Relaxed surfaces of Zr7N9 (Immm)

Miller indices refer to the conventional cell with roughly a = 9.7 Å, b = 9.7 Å, c = 4.4 Å. A slab's termination, or an adsorbate's site, needn't be the most stable one. Unless it was free, the lattice is the bulk crystal's, which may come from another functional.

A (110) slab (18 N and 14 Zr atoms), relaxed in r2SCAN:
32
Lattice="4.4506 0 0 2.2253 6.8978 0 0 0 26.6896" pbc="T T F"
Zr 4.451 0.971 7.58
Zr 2.225 3.593 7.648
N 2.225 1.352 7.672
N 4.451 3.265 7.767
N 2.225 5.72 7.778
N 4.451 1.097 9.673
N 2.225 3.43 9.833
Zr 2.225 1.079 9.943
Zr 4.451 3.447 9.874
Zr 2.225 5.774 9.887
N 4.451 5.769 10.097
N 2.225 5.488 12.026
N 2.225 1.106 12.145
Zr 2.225 3.417 12.247
N 4.451 3.581 12.226
Zr 4.451 5.823 12.296
Zr 2.225 1.074 14.394
Zr 4.451 3.481 14.443
N 2.225 3.317 14.463
N 4.451 5.792 14.545
N 4.451 1.41 14.664
N 2.225 1.129 16.593
Zr 4.451 5.819 16.746
Zr 4.451 1.124 16.803
Zr 2.225 3.451 16.815
N 4.451 3.468 16.857
N 2.225 5.801 17.016
N 4.451 1.178 18.912
N 2.225 3.633 18.922
Zr 4.451 3.305 19.042
N 4.451 5.546 19.018
Zr 2.225 5.927 19.109

A (001) slab (45 N and 35 Zr atoms), relaxed in r2SCAN:
80
Lattice="9.6943 0 0 0 9.8154 0 0 0 23.9013" pbc="T T F"
N 3.225 4.908 7.322
N 6.47 4.908 7.322
Zr 4.847 0 7.536
N 3.379 1.79 7.573
N 6.316 1.79 7.573
N 0 2.035 7.564
Zr 1.658 3.241 7.561
Zr 8.037 3.241 7.561
N 0 4.908 7.575
Zr 1.658 6.574 7.561
Zr 8.037 6.574 7.561
N 0 7.781 7.564
N 3.379 8.026 7.573
N 6.316 8.026 7.573
Zr 4.847 3.358 7.739
Zr 4.847 6.458 7.739
N 4.847 0 9.644
N 1.581 0 9.736
N 8.113 0 9.736
Zr 0 1.505 9.682
Zr 3.157 1.599 9.747
Zr 6.538 1.599 9.747
N 1.554 3.174 9.682
N 8.14 3.174 9.682
Zr 0 4.908 9.726
N 1.554 6.642 9.682
N 8.14 6.642 9.682
Zr 3.157 8.217 9.747
Zr 6.538 8.217 9.747
Zr 0 8.311 9.682
N 4.847 2.993 9.757
N 4.847 6.822 9.757
Zr 4.847 0 11.951
N 3.321 1.748 11.951
N 6.374 1.748 11.951
N 0 1.995 11.951
Zr 1.666 3.276 11.951
Zr 8.028 3.276 11.951
Zr 4.847 3.416 11.951
N 0 4.908 11.951
N 3.27 4.908 11.951
N 6.424 4.908 11.951
Zr 4.847 6.4 11.951
Zr 1.666 6.539 11.951
Zr 8.028 6.539 11.951
N 0 7.82 11.951
N 3.321 8.067 11.951
N 6.374 8.067 11.951
N 4.847 2.993 14.144
N 4.847 6.822 14.144
N 1.581 0 14.165
N 8.113 0 14.165
Zr 0 1.505 14.22
Zr 3.157 1.599 14.154
Zr 6.538 1.599 14.154
N 1.554 3.174 14.219
N 8.14 3.174 14.219
Zr 0 4.908 14.175
N 1.554 6.642 14.219
N 8.14 6.642 14.219
Zr 3.157 8.217 14.154
Zr 6.538 8.217 14.154
Zr 0 8.311 14.22
N 4.847 0 14.257
Zr 4.847 3.358 16.162
Zr 4.847 6.458 16.162
N 3.379 1.79 16.328
N 6.316 1.79 16.328
N 0 2.035 16.337
Zr 1.658 3.241 16.34
Zr 8.037 3.241 16.34
N 0 4.908 16.327
Zr 1.658 6.574 16.34
Zr 8.037 6.574 16.34
N 0 7.781 16.337
N 3.379 8.026 16.328
N 6.316 8.026 16.328
Zr 4.847 0 16.366
N 3.225 4.908 16.579
N 6.47 4.908 16.579

A (101) slab (54 N and 42 Zr atoms), relaxed in r2SCAN:
96
Lattice="7.2479 0 0 -1.2034 14.4458 0 0 0 27.1342" pbc="T T F"
N 2.163 7.173 7.553
N 4.961 2.153 7.697
N 4.353 9.442 7.674
Zr 3.998 7.309 8.11
Zr 6.27 9.527 8.348
Zr 4.848 0.198 8.393
Zr 6.897 2.465 8.374
N 6.338 7.57 8.788
N 6.856 0.413 8.903
N 1.756 2.606 8.922
N 1.159 9.911 8.881
N 3.631 12.541 8.915
N 4.269 5.245 8.984
Zr 3.286 10.367 9.111
Zr 3.889 3.188 9.203
Zr 1.261 7.67 9.213
Zr 1.634 0.618 9.845
Zr 6.205 5.707 9.864
Zr 5.613 12.756 9.859
N 3.798 0.701 10.072
N 6.28 3.438 10.053
N 3.249 7.895 10.075
N 5.662 10.62 10.058
N 1.142 5.612 10.207
N 0.519 12.918 10.194
Zr 0.529 10.605 10.843
Zr 1.116 3.592 10.877
Zr 3.246 5.863 10.879
Zr 2.596 13.032 10.886
N 2.714 10.822 11.447
N 3.341 3.625 11.457
N 1.309 1.451 11.606
N 5.322 5.837 11.637
N 0.722 8.684 11.572
N 4.713 13.028 11.598
Zr 2.698 8.612 12.166
Zr 3.41 1.436 12.301
Zr 5.512 3.754 12.289
Zr 4.893 10.9 12.296
N 5.516 1.605 12.855
N 0.437 3.926 12.949
N 2.788 6.487 12.936
N 4.914 8.84 12.865
N -0.191 11.121 12.929
N 2.172 13.678 12.937
Zr -0.221 8.922 13.502
Zr 0.335 1.75 13.568
Zr 2.66 4.236 13.568
Zr 4.899 6.781 13.633
Zr 2.018 11.467 13.567
Zr 4.343 13.953 13.566
N 2.506 2.025 14.198
N 4.869 4.582 14.205
N 1.89 9.216 14.198
N 4.241 11.777 14.185
N -0.236 6.864 14.269
N -0.838 14.098 14.279
Zr -0.214 4.803 14.838
Zr -0.833 11.949 14.846
Zr 1.268 14.267 14.833
Zr 1.98 7.091 14.968
N -0.035 2.675 15.536
N -0.644 9.866 15.497
N 3.369 14.252 15.529
N 3.956 7.019 15.562
N 1.964 4.881 15.687
N 1.337 12.078 15.677
Zr 2.082 2.671 16.248
Zr 4.149 5.098 16.291
Zr 1.432 9.841 16.256
Zr 3.562 12.111 16.257
N 4.159 2.785 16.941
N 3.536 10.091 16.928
N 2.084 0.556 17.062
N 6.264 5.083 17.077
N 1.429 7.808 17.059
N 5.646 12.265 17.082
Zr 4.248 0.64 17.289
Zr 6.313 2.947 17.275
Zr 5.721 9.996 17.271
Zr 3.417 8.033 17.922
Zr 0.789 12.515 17.932
Zr 1.392 5.336 18.024
N 6.274 0.845 18.231
N 1.047 3.163 18.219
N 0.409 10.458 18.15
N 2.922 13.097 18.212
N 3.519 5.792 18.253
N 5.588 8.134 18.347
Zr 1.033 1.059 18.741
Zr 5.656 6.176 18.786
Zr 5.029 13.238 18.761
Zr 0.68 8.394 19.024
N -0.283 13.55 19.437
N 0.325 6.261 19.461
N 2.515 8.531 19.581

A (112) slab (45 N and 35 Zr atoms), relaxed in r2SCAN:
80
Lattice="7.2479 0 0 -0.163 13.7947 0 0 0 24.9428" pbc="T T F"
N 2.946 8.034 7.265
N 2.629 12.204 7.521
N 2.682 3.799 7.614
Zr 2.633 10.09 7.677
Zr 2.512 5.91 7.779
Zr 4.599 3.448 8.257
N 4.499 5.751 8.323
N 4.59 10.316 8.348
Zr 4.496 12.723 8.265
N 4.825 1.109 8.377
Zr 4.771 7.9 8.35
N 6.732 12.636 8.743
N 6.675 8.35 8.931
N 6.803 3.189 9.056
Zr 6.662 10.348 9.074
Zr 6.753 1.036 9.301
Zr 1.552 12.676 9.303
Zr 1.631 3.374 9.403
N 1.743 1.118 9.522
N 1.734 10.42 9.571
N 1.951 5.589 9.685
N 3.685 12.681 10.212
Zr 3.769 1.132 10.313
N 3.948 3.44 10.296
N 4.09 7.991 10.41
Zr 3.871 10.318 10.425
Zr 4.048 5.759 10.477
N 5.882 1.352 11.085
Zr 6.185 3.513 11.098
N 6.146 5.764 11.096
N 6.063 10.22 11.066
Zr 6.214 7.958 11.214
N 1.048 3.595 11.719
Zr 1.01 5.831 11.705
Zr 0.996 10.306 11.745
N 1.022 8.007 11.795
N 1.134 12.396 11.784
Zr 3.121 12.691 12.424
N 3.36 1.148 12.489
Zr 3.242 3.445 12.471
N 3.123 5.741 12.454
Zr 3.2 7.993 12.519
N 3.16 10.342 12.471
N 5.298 12.677 13.148
Zr 5.474 1.058 13.238
N 5.436 3.294 13.224
N 5.186 8.288 13.159
Zr 5.324 10.378 13.198
Zr 0.106 12.726 13.729
N 0.337 1.125 13.847
Zr 0.299 3.377 13.845
N 0.601 5.538 13.858
N 0.257 10.464 13.876
Zr 2.435 1.13 14.465
Zr 2.449 10.366 14.518
N 2.23 12.693 14.533
N 2.535 3.449 14.647
Zr 2.714 5.757 14.629
N 2.635 8.003 14.731
N 4.532 1.3 15.258
N 4.74 5.771 15.42
N 4.587 10.264 15.372
Zr 4.852 3.515 15.54
Zr 6.978 5.854 15.642
Zr 4.768 8.008 15.64
N 6.928 3.7 15.886
Zr 6.906 10.336 15.868
N 6.893 12.334 16.012
N 6.836 8.048 16.2
N 1.985 1.139 16.62
N 1.659 5.78 16.566
N 1.73 10.368 16.595
Zr 1.549 12.784 16.592
Zr 1.884 3.441 16.685
Zr 1.825 7.961 16.678
Zr 3.971 0.98 17.164
N 3.801 3.09 17.329
Zr 3.687 10.594 17.266
N 3.691 8.48 17.421
N 3.374 12.65 17.678

A (011) slab (27 N and 21 Zr atoms), relaxed in r2SCAN with the first 16 atoms held:
48
Lattice="7.2479 0 0 -0.7648 7.2075 0 0 0 26.4408" pbc="T T F"
N 3.397 1.404 11.553
N 5.446 3.681 11.553
N 0.574 6.004 11.65
Zr 5.551 1.527 12.242
Zr 0.334 3.976 12.184
Zr 2.565 6.456 12.184
N 0.367 1.782 12.861
N 2.558 4.218 12.861
N 4.75 6.655 12.861
Zr 2.552 1.981 13.537
Zr 4.782 4.461 13.537
Zr -0.434 6.91 13.479
N 4.543 2.433 14.071
N -0.329 4.755 14.168
N 1.72 7.033 14.168
Zr 1.875 4.833 14.887
N 2.009 4.712 7.657
N -0.21 2.339 7.785
N 4.135 7.17 7.785
Zr 1.713 2.731 8.161
Zr 3.949 5.215 8.161
Zr 6.815 0.39 8.487
N 1.853 0.501 8.743
N 6.18 5.312 8.743
N 3.928 2.986 8.959
Zr 0.995 5.625 9.262
Zr 3.893 0.773 9.378
Zr 6.125 3.255 9.378
N 5.944 1.173 10.148
N 1.093 3.493 10.134
N 3.126 5.752 10.134
Zr 3.237 3.607 10.814
N 7.232 0.014 15.629
N 2.039 2.616 15.661
N 4.096 4.904 15.661
Zr 2.079 0.403 16.212
Zr 6.302 5.098 16.212
Zr 4.172 2.766 16.258
N 4.14 0.648 16.969
N 6.275 3.022 16.969
N 1.162 5.474 17.05
Zr 6.285 0.866 17.156
Zr 1.277 3.138 17.553
Zr 3.498 5.606 17.553
N 3.167 3.671 18.103
N 1.02 1.023 18.188
N 5.574 6.085 18.188
Zr 0.186 6.353 18.809

A (310) slab (36 N and 28 Zr atoms), relaxed in r2SCAN with the first 20 atoms held:
64
Lattice="4.4506 0 0 2.2253 15.5005 0 0 0 26.3518" pbc="T T F"
Zr 2.225 4.662 11.641
N 4.451 4.662 11.641
N 4.451 15.009 11.598
N 2.225 9.814 11.684
N 2.225 2.528 12.551
N 4.451 7.446 12.558
Zr 4.451 12.951 12.615
Zr 4.451 2.585 12.713
Zr 2.225 7.9 12.708
N 2.225 12.809 12.711
Zr 2.225 0.561 13.639
N 2.225 5.837 13.641
Zr 2.225 10.746 13.644
Zr 4.451 5.696 13.737
N 4.451 0.618 13.8
N 4.451 11.201 13.794
N 2.225 8.832 14.667
Zr 2.225 13.985 14.711
N 4.451 13.985 14.711
N 4.451 3.637 14.754
N 4.451 2.52 7.482
Zr 4.451 7.109 7.532
N 2.225 7.581 7.48
Zr 2.225 2.095 7.631
N 4.451 12.439 7.61
Zr 2.225 12.519 7.678
N 2.225 0.43 8.718
N 4.451 5.618 8.713
N 2.225 10.708 8.726
Zr 4.451 10.735 8.904
Zr 4.451 3.543 9.249
N 4.451 8.481 9.186
N 2.225 3.267 9.339
Zr 2.225 8.503 9.282
N 2.225 13.557 9.317
Zr 4.451 14.079 9.556
Zr 2.225 1.433 10.627
Zr 4.451 6.652 10.613
N 4.451 11.964 10.61
N 4.451 1.902 10.736
N 2.225 6.723 10.735
Zr 2.225 11.745 10.784
N 2.225 1.244 15.616
Zr 2.225 6.901 15.568
N 2.225 11.923 15.617
Zr 4.451 1.713 15.725
N 4.451 6.683 15.741
Zr 4.451 11.994 15.739
Zr 4.451 4.567 16.795
N 2.225 5.089 17.035
N 2.225 15.379 17.013
Zr 2.225 10.143 17.07
Zr 4.451 15.104 17.103
N 4.451 10.166 17.166
Zr 4.451 7.912 17.448
N 4.451 2.716 17.634
N 2.225 7.938 17.626
N 4.451 13.029 17.639
Zr 4.451 1.051 18.721
Zr 2.225 6.128 18.673
N 4.451 6.208 18.742
Zr 4.451 11.537 18.82
N 2.225 0.626 18.87
N 2.225 11.066 18.871

A (121) slab (36 N and 28 Zr atoms), relaxed in r2SCAN with the first 23 atoms held:
64
Lattice="7.2479 0 0 2.1312 9.3598 0 0 0 28.0922" pbc="T T F"
Zr 7.682 7.374 11.877
Zr 6.914 4.169 11.981
N 5.528 7.783 12.445
N 3.851 1.577 12.526
N 4.69 4.68 12.485
Zr 2.465 5.191 12.99
Zr 1.697 1.986 13.094
N 7.577 5.73 13.431
N 6.881 2.484 13.541
N 8.041 8.628 13.743
Zr 5.373 6.112 14.046
Zr 6.05 9.267 14.028
Zr 4.696 2.956 14.064
N 2.705 3.595 14.35
N 1.733 0.379 14.552
N 3.169 6.493 14.661
Zr 6.917 0.877 14.999
Zr 8.28 7.032 15.102
N 4.763 1.286 15.566
N 5.218 4.44 15.647
N 6.056 7.543 15.607
Zr 3.832 8.055 16.111
Zr 3.064 4.849 16.215
N 5.284 3.068 7.525
Zr 2.292 0.189 8.044
Zr 3.337 3.678 8.041
N 1.165 3.85 8.354
N 0.418 0.684 8.481
Zr 5.598 1.443 8.775
Zr 6.433 4.469 8.786
N 3.314 1.759 9.227
N 4.154 4.815 9.425
N 4.487 8.141 9.418
Zr 1.171 2.409 9.884
N 6.243 2.877 10.202
Zr 2.509 8.722 10.277
N 7.615 9.013 10.354
N 6.682 5.77 10.516
Zr 4.632 6.39 10.814
Zr 3.435 0.121 10.958
Zr 3.993 3.207 10.982
N 1.353 0.767 11.318
N 2.506 6.914 11.405
N 1.801 3.651 11.551
N 8.96 8.591 16.49
N 8.283 5.386 16.58
N 7.292 2.105 16.782
Zr 6.766 9 17.087
Zr 5.245 2.815 17.262
Zr 6.16 5.808 17.277
N 4.062 6.485 17.523
N 3.199 3.272 17.7
N 4.522 9.324 17.838
Zr 0.951 3.497 17.949
Zr 0.24 0.579 18.342
N 6.27 4.172 18.413
N 6.643 7.436 18.586
N 5.275 0.87 18.685
Zr 3.091 1.435 19.297
Zr 4.331 7.766 19.288
N 1.201 2.054 19.433
N 2.368 8.363 19.721
Zr 7.442 8.515 20.024
N 5.517 9.123 20.533
